Relaxed structures from a DFT study of a vacancy of Al next to a vacancy of O in Al2O3 (C2/m)

They can include metastable forms and reference structures, such as a clean host or a free molecule. Learned potentials proposed many of the starting structures, and made any amorphous part.

A periodic cell (Al75O113, charge -1), relaxed in DD-r2SCAN (33.2% exact exchange):
188
Lattice="1.3586 11.5454 -5.41 -10.3475 5.7727 -5.41 3.1359 7.2159 10.82" pbc="T T T"
Al -8.325 17.326 -9.216
O -7.985 11.561 -7.527
O -7.974 14.443 -7.517
O -7.951 17.345 -7.516
Al -5.164 12.848 -7.014
Al -5.147 15.816 -7.009
O -4.226 14.358 -6.729
Al -2.41 14.34 -6.471
Al -8.154 10.096 -6.405
Al -8.251 12.985 -6.385
Al -8.251 15.896 -6.394
O -6.445 12.99 -5.785
O -6.439 15.872 -5.781
O -6.439 18.761 -5.773
O -0.556 11.534 -5.742
O -6.538 10.098 -5.632
O -8.459 8.607 -5.034
O -2.517 10.1 -4.973
O -8.466 11.605 -5.047
O -2.526 13.006 -5.043
O -8.427 14.446 -5.043
O -2.492 15.93 -4.977
Al -6.579 5.768 -4.426
Al -6.599 8.699 -4.45
Al -0.734 10.095 -4.401
Al -6.608 11.484 -4.446
Al -0.731 12.946 -4.398
Al -6.592 14.411 -4.434
Al -6.597 17.319 -4.428
Al -6.611 20.207 -4.418
O -4.759 8.616 -4.089
O 1.092 10.106 -4.081
O -4.769 11.56 -4.122
O 1.076 12.993 -4.088
O -4.754 14.44 -4.118
O -4.759 17.322 -4.111
Al -3.88 10.095 -3.864
Al -3.832 7.18 -3.799
Al -3.841 12.986 -3.826
Al -3.842 15.877 -3.806
O -6.886 4.304 -3.294
O -6.891 7.201 -3.297
O -1.035 8.648 -3.292
O -1.043 11.55 -3.268
O -6.883 12.982 -3.311
O -1.02 14.47 -3.313
O -6.894 15.872 -3.306
O -6.889 18.75 -3.293
O -6.916 21.642 -3.294
O -6.914 10.085 -3.226
O -3.448 4.306 -2.081
O -3.438 7.193 -2.08
O -3.475 10.121 -2.145
O -3.434 13 -2.132
O -3.404 15.883 -2.132
O -3.405 18.761 -2.133
Al -0.624 5.768 -1.583
Al -6.522 7.193 -1.605
Al -0.613 8.703 -1.631
Al -6.497 10.095 -1.564
Al -0.652 11.609 -1.578
Al -6.506 12.981 -1.617
Al -0.655 14.569 -1.589
Al -6.5 15.878 -1.608
Al -6.503 18.747 -1.596
Al -6.52 21.635 -1.606
O 0.273 4.319 -1.278
O -5.586 5.74 -1.293
O 0.244 7.239 -1.277
O -5.573 8.63 -1.285
O 0.273 10.152 -1.305
O -5.569 11.547 -1.302
O 0.249 13.067 -1.316
O -5.571 14.43 -1.339
O -5.55 17.313 -1.334
O -5.576 20.197 -1.328
O 0.312 15.946 -1.218
Al -3.779 5.755 -0.958
Al -3.769 8.703 -1.043
Al -3.754 11.569 -1
Al 2.074 13.025 -0.969
Al -3.755 14.437 -0.997
Al -3.677 17.321 -1.004
Al -3.751 20.209 -0.999
O -1.92 2.842 -0.427
O -1.938 8.721 -0.43
O -7.785 10.093 -0.351
O -1.944 11.57 -0.354
O -7.782 13.004 -0.381
O -1.959 14.455 -0.366
O -1.916 17.321 -0.286
O -1.906 5.777 -0.247
Al -0.019 17.328 -0.062
O -3.953 15.877 0.339
O -3.95 18.764 0.338
O -3.852 7.176 0.432
O -3.91 10.102 0.366
O 1.927 11.565 0.368
O -3.922 12.994 0.358
O 1.943 14.443 0.377
O -3.914 21.644 0.354
Al -2.035 4.147 0.798
Al -2.042 7.419 0.805
Al -2.107 10.183 1.011
Al -8.06 11.542 0.989
Al -2.096 13.05 1.001
Al -2.202 15.9 0.994
Al -2.198 18.747 0.99
O -0.338 7.237 1.349
O -6.128 8.661 1.308
O -0.281 10.149 1.304
O -6.161 11.547 1.307
O -0.267 13.091 1.327
O -6.136 14.427 1.298
O -0.35 16.021 1.326
O -6.136 17.317 1.308
O -0.349 18.615 1.319
O -6.125 20.205 1.316
O -0.332 4.354 1.354
Al 0.647 2.894 1.61
Al 0.635 5.797 1.589
Al -5.207 7.226 1.604
Al 0.644 8.698 1.599
Al -5.222 10.118 1.593
Al 0.639 11.622 1.602
Al -5.216 12.981 1.595
Al 0.66 14.592 1.614
Al -5.213 15.87 1.597
Al -5.205 18.756 1.6
Al -5.186 21.647 1.597
O -2.38 8.657 2.093
O -2.402 11.59 2.125
O -2.458 14.461 2.119
O -2.405 17.324 2.12
O -2.456 20.19 2.113
Al -0.772 17.306 2.866
O 1.137 5.787 3.225
O 1.049 2.898 3.293
O 1.048 8.674 3.278
O -4.799 10.103 3.281
O 1.016 11.554 3.299
O -4.813 12.975 3.292
O 1.116 14.429 3.294
O -4.848 15.855 3.29
O 1.126 20.16 3.269
O 0.987 17.3 3.376
Al -2.008 8.567 3.819
Al -2.004 11.568 3.826
Al -2.024 14.55 3.815
O -0.968 15.888 4.005
O -0.962 18.736 3.997
O -1.115 10.079 4.083
O -6.946 11.529 4.097
O -1.106 13.043 4.099
O -6.94 14.394 4.091
O -1.05 7.177 4.191
Al 0.781 4.363 4.38
Al 0.778 7.206 4.375
Al 0.713 10.096 4.428
Al -5.113 11.541 4.425
Al 0.721 13.007 4.409
Al -5.112 14.424 4.434
Al 0.784 15.858 4.458
Al 0.788 18.734 4.452
O -3.311 8.649 5.043
O 2.553 10.108 5.026
O -3.288 11.536 5.058
O 2.56 12.973 5.056
O -3.303 14.429 5.051
O 2.58 15.859 5.073
O 0.542 5.781 5.62
O 0.589 8.652 5.767
O 0.57 11.531 5.777
O -5.27 12.969 5.779
O 0.599 14.411 5.794
Al 2.389 8.646 6.375
Al -3.438 10.07 6.399
Al 2.392 11.54 6.38
Al 2.406 14.418 6.403
O -1.607 10 6.75
O -1.613 12.939 6.751
Al -0.691 8.488 6.999
Al -0.703 11.471 7.023
O 2.072 7.215 7.514
O 2.1 10.101 7.505
O 2.087 12.979 7.551
Al 2.466 7.193 9.206
Al 2.538 10.077 9.175

A periodic cell (Al75O113, charge +1, net moment 2 μB), relaxed in r2SCAN:
188
Lattice="1.3651 11.64 -5.4524 -10.4439 5.82 -5.4524 3.1743 7.275 10.9047" pbc="T T T"
Al -8.414 17.461 -9.294
O -8.058 11.648 -7.581
O -8.043 14.557 -7.584
O -8.023 17.481 -7.585
Al -5.204 13.086 -7.064
Al -5.212 16.001 -7.058
O -4.245 11.626 -6.805
O -4.264 14.546 -6.766
Al -2.44 14.499 -6.51
Al -8.335 16.029 -6.451
Al -8.329 10.185 -6.447
Al -8.334 13.103 -6.447
O -6.502 10.188 -5.805
O -0.603 11.611 -5.839
O -6.501 13.092 -5.826
O -6.508 16 -5.819
O -6.502 18.911 -5.812
O -8.497 8.739 -5.079
O -2.589 10.187 -5.057
O -8.504 11.644 -5.091
O -2.575 13.103 -5.093
O -8.505 14.539 -5.081
O -2.523 16.048 -5.024
Al -0.754 10.176 -4.462
Al -6.658 14.556 -4.453
Al -6.663 17.466 -4.452
Al -6.669 20.366 -4.455
Al -6.649 5.808 -4.447
Al -6.656 8.723 -4.443
Al -6.661 11.64 -4.448
Al -0.751 13.055 -4.436
O -4.811 11.646 -4.152
O -4.807 8.713 -4.11
O 1.084 10.189 -4.132
O 1.083 13.096 -4.149
O -4.803 14.56 -4.141
O -4.807 17.461 -4.132
Al -3.872 7.255 -3.812
Al -3.89 10.185 -3.836
Al -3.881 13.1 -3.84
Al -3.876 16.008 -3.823
O -6.957 4.348 -3.313
O -6.963 7.264 -3.312
O -1.066 8.725 -3.338
O -6.95 10.182 -3.314
O -1.067 11.637 -3.318
O -6.946 13.101 -3.323
O -1.036 14.58 -3.347
O -6.965 16.006 -3.32
O -6.965 18.908 -3.31
O -6.983 21.816 -3.323
O -3.468 4.362 -2.101
O -3.463 7.265 -2.089
O -3.478 10.204 -2.134
O -3.462 13.103 -2.142
O -3.417 16.017 -2.138
O -3.423 18.909 -2.131
Al -0.629 8.772 -1.656
Al -0.662 5.823 -1.605
Al -6.582 7.271 -1.602
Al -6.556 10.189 -1.604
Al -0.661 11.699 -1.606
Al -6.535 13.1 -1.616
Al -0.662 14.681 -1.605
Al -6.543 16.015 -1.613
Al -6.552 18.9 -1.606
Al -6.567 21.814 -1.625
O 0.248 4.359 -1.295
O -5.633 5.815 -1.3
O 0.241 7.291 -1.289
O -5.623 8.72 -1.313
O 0.273 10.229 -1.332
O -5.61 11.64 -1.328
O 0.257 13.169 -1.348
O -5.602 14.56 -1.337
O 0.324 16.085 -1.281
O -5.588 17.46 -1.328
O -5.626 20.365 -1.328
Al -3.816 5.814 -0.961
Al -3.805 8.774 -1.026
Al -3.779 11.667 -0.992
Al 2.093 13.123 -0.986
Al -3.768 14.559 -0.993
Al -3.701 17.455 -0.99
Al -3.792 20.374 -0.999
O -1.954 2.853 -0.44
O -1.948 8.784 -0.424
O -7.846 10.176 -0.372
O -1.953 11.656 -0.358
O -7.828 13.106 -0.375
O -1.969 14.555 -0.368
O -1.93 5.82 -0.245
O -1.929 17.457 -0.217
Al 0.003 17.354 0.003
O -3.889 7.235 0.438
O -3.938 10.174 0.377
O 1.946 11.647 0.363
O -3.947 13.092 0.367
O 1.967 14.554 0.364
O -3.961 16.002 0.369
O -3.979 18.928 0.363
O -3.949 21.827 0.369
Al -2.053 4.177 0.806
Al -2.058 7.464 0.81
Al -2.115 10.252 1.013
Al -8.109 11.628 1.001
Al -2.099 13.137 0.998
Al -2.208 18.9 1.008
Al -2.171 16.025 1.053
O -0.299 18.88 1.111
O -0.325 4.376 1.345
O -6.179 8.724 1.322
O -0.279 10.207 1.315
O -6.208 11.639 1.319
O -0.263 13.16 1.331
O -6.179 14.546 1.325
O -0.335 16.072 1.264
O -6.196 17.456 1.33
O -6.195 20.376 1.324
O -0.34 7.267 1.374
Al 0.657 2.907 1.613
Al 0.648 5.823 1.594
Al -5.249 7.279 1.634
Al 0.649 8.748 1.613
Al -5.264 10.194 1.608
Al 0.652 11.688 1.608
Al -5.25 13.082 1.609
Al 0.661 14.675 1.604
Al -5.248 16.003 1.61
Al -5.266 18.913 1.61
Al -5.244 21.829 1.604
O -2.391 8.698 2.121
O -2.419 11.664 2.143
O -2.422 20.359 2.137
O -2.456 14.559 2.156
O -2.52 17.487 2.197
O 1.142 5.843 3.249
O 1.086 2.915 3.301
O 1.048 8.715 3.309
O -4.834 10.183 3.311
O 1.041 11.628 3.318
O -4.837 13.085 3.32
O 1.038 14.551 3.325
O -4.868 16.006 3.326
O 1.036 20.319 3.296
O 1.108 17.437 3.386
Al -2.064 8.659 3.855
Al -2.022 11.615 3.852
Al -2.026 14.538 3.852
Al -2.034 17.452 3.862
O -1.114 10.133 4.123
O -6.994 11.626 4.128
O -1.098 13.081 4.15
O -6.988 14.526 4.125
O -1.087 16.005 4.136
O -1.078 7.239 4.317
Al 0.803 4.38 4.405
Al 0.841 7.257 4.438
Al 0.744 13.081 4.439
Al 0.739 10.17 4.453
Al -5.15 11.633 4.456
Al -5.146 14.537 4.455
Al 0.728 15.952 4.492
Al 0.734 18.919 4.492
O -3.353 8.736 5.087
O 2.591 10.189 5.068
O -3.314 11.631 5.1
O 2.581 13.092 5.087
O -3.321 14.554 5.097
O 2.569 16.018 5.065
O 0.564 5.816 5.661
O 0.629 8.727 5.802
O 0.588 11.628 5.818
O -5.307 13.092 5.823
O 0.59 14.54 5.835
Al 2.439 8.719 6.43
Al -3.463 10.171 6.444
Al 2.417 11.63 6.431
Al 2.419 14.533 6.448
O -1.61 10.131 6.793
O -1.63 13.072 6.807
Al -0.659 8.643 7.028
Al -0.695 11.606 7.075
O 2.093 7.274 7.576
O 2.106 10.176 7.564
O 2.096 13.087 7.6
Al 2.553 10.157 9.242
Al 2.517 7.256 9.274

A periodic cell (Al75O113, net moment 1 μB), relaxed in r2SCAN:
188
Lattice="1.3651 11.64 -5.4524 -10.4439 5.82 -5.4524 3.1743 7.275 10.9047" pbc="T T T"
Al -8.415 17.463 -9.293
O -8.062 11.649 -7.576
O -8.046 14.562 -7.583
O -8.025 17.483 -7.584
Al -5.207 13.086 -7.064
Al -5.209 15.999 -7.062
O -4.261 11.628 -6.777
O -4.263 14.546 -6.763
Al -2.436 14.493 -6.517
Al -8.329 10.185 -6.446
Al -8.334 13.105 -6.447
Al -8.335 16.031 -6.449
O -6.504 10.183 -5.804
O -0.605 11.614 -5.829
O -6.503 13.096 -5.825
O -6.505 16.003 -5.823
O -6.499 18.908 -5.814
O -8.499 8.736 -5.074
O -2.59 10.184 -5.057
O -8.503 11.643 -5.091
O -2.576 13.106 -5.087
O -8.501 14.548 -5.085
O -2.52 16.056 -5.017
Al -6.645 5.8 -4.451
Al -0.756 10.178 -4.464
Al -6.656 14.557 -4.454
Al -6.658 17.47 -4.452
Al -6.67 20.371 -4.456
Al -6.654 8.719 -4.447
Al -6.662 11.638 -4.448
Al -0.754 13.057 -4.432
O -4.804 8.705 -4.111
O 1.085 10.189 -4.13
O -4.813 11.644 -4.144
O 1.081 13.098 -4.144
O -4.801 14.562 -4.143
O -4.802 17.463 -4.136
Al -3.87 7.246 -3.815
Al -3.893 10.182 -3.838
Al -3.884 13.099 -3.839
Al -3.875 16.01 -3.82
O -6.957 4.347 -3.316
O -6.958 7.259 -3.314
O -1.065 8.726 -3.339
O -6.941 10.174 -3.318
O -1.069 11.638 -3.314
O -6.942 13.103 -3.329
O -1.033 14.583 -3.34
O -6.955 16.011 -3.322
O -6.957 18.909 -3.309
O -6.979 21.817 -3.323
O -3.467 4.361 -2.099
O -3.464 7.263 -2.091
O -3.483 10.204 -2.136
O -3.469 13.102 -2.141
O -3.42 16.019 -2.136
O -3.423 18.907 -2.134
Al -0.628 8.776 -1.657
Al -0.658 5.826 -1.605
Al -6.58 7.27 -1.604
Al -6.566 10.189 -1.605
Al -0.664 11.705 -1.602
Al -6.556 13.101 -1.614
Al -0.656 14.697 -1.593
Al -6.545 16.016 -1.611
Al -6.542 18.902 -1.604
Al -6.563 21.813 -1.627
O 0.246 4.36 -1.292
O -5.631 5.815 -1.301
O 0.245 7.295 -1.3
O -5.625 8.721 -1.316
O 0.272 10.233 -1.332
O -5.621 11.642 -1.33
O 0.256 13.171 -1.345
O -5.609 14.556 -1.34
O 0.327 16.09 -1.263
O -5.586 17.459 -1.325
O -5.617 20.366 -1.327
Al -3.812 5.814 -0.959
Al -3.806 8.774 -1.025
Al -3.789 11.667 -0.99
Al 2.092 13.128 -0.981
Al -3.773 14.562 -0.99
Al -3.689 17.462 -0.979
Al -3.769 20.369 -0.996
O -1.953 2.857 -0.434
O -1.949 8.784 -0.43
O -7.848 10.166 -0.367
O -1.959 11.655 -0.358
O -7.844 13.112 -0.377
O -1.975 14.548 -0.371
O -1.928 5.823 -0.245
O -1.942 17.461 -0.213
Al 0 17.46 0.001
O -3.886 7.239 0.435
O -3.944 10.178 0.373
O 1.948 11.649 0.365
O -3.955 13.089 0.368
O 1.97 14.546 0.371
O -3.965 15.992 0.366
O -3.965 18.934 0.365
O -3.946 21.831 0.363
Al -2.053 4.18 0.812
Al -2.048 7.472 0.819
Al -2.118 10.251 1.021
Al -8.125 11.637 0.992
Al -2.102 13.139 0.996
Al -2.162 18.89 1.048
Al -2.161 16.035 1.054
O -0.341 18.837 1.244
O -0.324 4.38 1.345
O -0.318 7.277 1.341
O -6.177 8.723 1.319
O -0.277 10.214 1.309
O -6.214 11.641 1.316
O -0.266 13.163 1.33
O -6.187 14.55 1.324
O -0.338 16.082 1.251
O -6.189 17.462 1.331
O -6.188 20.375 1.325
Al 0.655 2.912 1.62
Al 0.651 5.828 1.602
Al -5.245 7.282 1.634
Al 0.654 8.756 1.613
Al -5.27 10.197 1.606
Al 0.652 11.694 1.611
Al -5.262 13.086 1.607
Al 0.65 14.69 1.595
Al -5.247 16.003 1.61
Al -5.246 18.914 1.609
Al -5.237 21.828 1.602
O -2.388 8.711 2.113
O -2.421 11.667 2.143
O -2.458 20.372 2.148
O -2.458 14.557 2.154
O -2.574 17.463 2.212
O 1.194 5.819 3.237
O 1.085 2.913 3.306
O 1.083 8.73 3.298
O -4.842 10.186 3.308
O 1.044 11.629 3.32
O -4.847 13.086 3.319
O 1.032 14.55 3.319
O -4.885 16 3.332
O 1.042 20.324 3.299
O 1.134 17.437 3.402
Al -2.027 14.532 3.848
Al -2.013 8.595 3.857
Al -2.02 11.596 3.852
Al -2.035 17.45 3.854
O -1.106 10.121 4.115
O -6.999 11.629 4.132
O -1.101 13.072 4.149
O -6.996 14.523 4.132
O -1.091 16 4.139
O -1.038 7.194 4.187
Al 0.789 4.393 4.408
Al 0.791 7.25 4.399
Al 0.742 13.078 4.437
Al 0.734 10.158 4.457
Al -5.151 11.63 4.454
Al -5.153 14.534 4.457
Al 0.724 15.952 4.483
Al 0.726 18.922 4.476
O -3.334 8.74 5.079
O 2.591 10.195 5.072
O -3.314 11.634 5.096
O 2.585 13.095 5.085
O -3.323 14.55 5.095
O 2.571 16.013 5.067
O 0.573 5.821 5.66
O 0.61 8.731 5.808
O 0.59 11.631 5.82
O -5.309 13.092 5.824
O 0.592 14.538 5.833
Al 2.417 8.716 6.425
Al -3.456 10.156 6.438
Al 2.421 11.629 6.43
Al 2.424 14.533 6.444
O -1.616 10.118 6.801
O -1.626 13.061 6.807
Al -0.709 8.578 7.025
Al -0.694 11.585 7.074
O 2.094 7.276 7.578
O 2.111 10.182 7.566
O 2.1 13.09 7.6
Al 2.552 10.157 9.243
Al 2.507 7.255 9.275

A periodic cell (Al75O113, charge -1), relaxed in r2SCAN:
188
Lattice="1.3651 11.64 -5.4524 -10.4439 5.82 -5.4524 3.1743 7.275 10.9047" pbc="T T T"
Al -8.409 17.468 -9.288
O -8.06 11.655 -7.588
O -8.051 14.561 -7.577
O -8.029 17.486 -7.576
Al -5.214 12.956 -7.068
Al -5.198 15.948 -7.063
O -4.269 14.478 -6.781
Al -8.229 10.179 -6.457
Al -2.438 14.458 -6.526
Al -8.329 13.091 -6.437
Al -8.33 16.025 -6.446
O -0.568 11.629 -5.788
O -6.507 13.097 -5.831
O -6.502 16.002 -5.826
O -6.502 18.915 -5.819
O -6.601 10.181 -5.677
O -8.538 8.677 -5.073
O -8.544 11.701 -5.087
O -2.552 13.113 -5.083
O -8.505 14.564 -5.082
O -2.543 10.183 -5.009
O -2.518 16.063 -5.015
Al -6.641 5.816 -4.459
Al -6.661 8.772 -4.483
Al -6.669 11.578 -4.48
Al -6.654 14.529 -4.466
Al -6.659 17.461 -4.46
Al -6.674 20.373 -4.45
Al -0.745 10.178 -4.433
Al -0.743 13.052 -4.43
O -4.814 11.654 -4.156
O -4.799 14.56 -4.151
O -4.804 8.688 -4.123
O 1.097 10.188 -4.114
O 1.08 13.099 -4.121
O -4.805 17.464 -4.143
Al -3.917 10.178 -3.893
Al -3.88 13.093 -3.857
Al -3.871 7.24 -3.829
Al -3.879 16.008 -3.835
O -6.95 4.34 -3.319
O -6.953 7.261 -3.322
O -1.047 8.718 -3.317
O -6.976 10.168 -3.25
O -1.056 11.645 -3.292
O -6.945 13.088 -3.337
O -1.032 14.589 -3.338
O -6.957 16.002 -3.331
O -6.953 18.903 -3.317
O -6.981 21.819 -3.319
O -3.507 10.204 -2.161
O -3.482 4.342 -2.099
O -3.472 7.252 -2.098
O -3.467 13.106 -2.149
O -3.436 16.013 -2.148
O -3.437 18.915 -2.149
Al -0.628 5.815 -1.596
Al -6.579 7.253 -1.617
Al -0.619 8.773 -1.643
Al -6.554 10.179 -1.575
Al -0.658 11.703 -1.59
Al -6.563 13.088 -1.63
Al -0.66 14.688 -1.6
Al -6.557 16.008 -1.62
Al -6.559 18.901 -1.608
Al -6.577 21.813 -1.618
O 0.276 4.354 -1.289
O -5.636 5.788 -1.302
O 0.247 7.298 -1.288
O -5.622 8.701 -1.294
O 0.274 10.234 -1.315
O -5.618 11.642 -1.311
O 0.251 13.173 -1.326
O -5.62 14.549 -1.348
O -5.599 17.455 -1.343
O -5.626 20.363 -1.337
O 0.314 16.077 -1.23
Al -3.804 8.774 -1.053
Al -3.814 5.803 -0.968
Al -3.788 11.664 -1.009
Al 2.091 13.131 -0.978
Al -3.789 14.555 -1.006
Al -3.709 17.463 -1.013
Al -3.785 20.375 -1.008
O -1.939 2.866 -0.432
O -1.956 8.791 -0.434
O -7.855 10.175 -0.354
O -1.962 11.663 -0.357
O -7.851 13.111 -0.385
O -1.977 14.573 -0.37
O -1.923 5.824 -0.252
O -1.933 17.463 -0.289
Al -0.02 17.469 -0.064
O -3.987 16.007 0.344
O -3.984 18.918 0.342
O -3.885 7.234 0.435
O -3.943 10.185 0.369
O 1.945 11.659 0.371
O -3.955 13.1 0.362
O 1.961 14.56 0.381
O -3.948 21.822 0.358
Al -2.052 4.182 0.805
Al -2.059 7.479 0.812
Al -2.125 10.266 1.021
Al -8.131 11.636 0.998
Al -2.113 13.156 1.011
Al -2.221 16.031 1.005
Al -2.217 18.9 1.001
O -6.18 8.731 1.319
O -0.283 10.232 1.314
O -6.214 11.641 1.317
O -0.268 13.196 1.336
O -6.189 14.545 1.308
O -0.352 16.151 1.336
O -6.189 17.459 1.318
O -0.351 18.769 1.328
O -6.178 20.371 1.326
O -0.334 4.39 1.362
O -0.34 7.295 1.358
Al 0.652 2.917 1.621
Al 0.64 5.844 1.599
Al -5.252 7.284 1.617
Al 0.65 8.769 1.611
Al -5.267 10.201 1.605
Al 0.645 11.716 1.615
Al -5.262 13.086 1.608
Al 0.665 14.709 1.625
Al -5.26 15.999 1.61
Al -5.252 18.909 1.612
Al -5.232 21.824 1.61
O -2.399 8.727 2.111
O -2.422 11.684 2.143
O -2.477 14.579 2.137
O -2.424 17.466 2.142
O -2.474 20.356 2.131
Al -0.78 17.448 2.894
O 1.151 5.834 3.246
O 1.061 2.921 3.317
O 1.061 8.745 3.302
O -4.839 10.186 3.307
O 1.029 11.648 3.324
O -4.852 13.082 3.318
O 1.128 14.547 3.318
O -4.885 15.985 3.315
O 1.138 20.325 3.293
O 0.995 17.442 3.402
Al -2.02 8.637 3.849
Al -2.036 14.666 3.845
Al -2.016 11.661 3.856
O -0.975 16.017 4.041
O -0.969 18.89 4.032
O -1.12 10.161 4.116
O -7.003 11.624 4.13
O -1.111 13.148 4.132
O -6.997 14.512 4.123
O -1.055 7.235 4.221
Al 0.792 4.399 4.41
Al 0.79 7.264 4.405
Al 0.732 13.113 4.441
Al 0.724 10.178 4.461
Al -5.153 11.636 4.458
Al -5.153 14.543 4.467
Al 0.795 15.987 4.491
Al 0.799 18.888 4.485
O -3.336 8.721 5.082
O 2.58 10.191 5.065
O -3.312 11.631 5.097
O 2.587 13.079 5.096
O -3.327 14.548 5.09
O 2.606 15.989 5.112
O 0.553 5.828 5.661
O 0.601 8.723 5.812
O 0.582 11.625 5.823
O -5.31 13.076 5.824
O 0.611 14.528 5.84
Al 2.416 8.717 6.426
Al 2.419 11.634 6.432
Al -3.462 10.153 6.451
Al 2.434 14.536 6.455
O -1.615 10.084 6.802
O -1.621 13.046 6.802
Al -0.692 8.56 7.052
Al -0.704 11.567 7.076
O 2.096 7.273 7.574
O 2.127 10.183 7.564
O 2.113 13.085 7.61
Al 2.571 10.161 9.247
Al 2.498 7.252 9.278
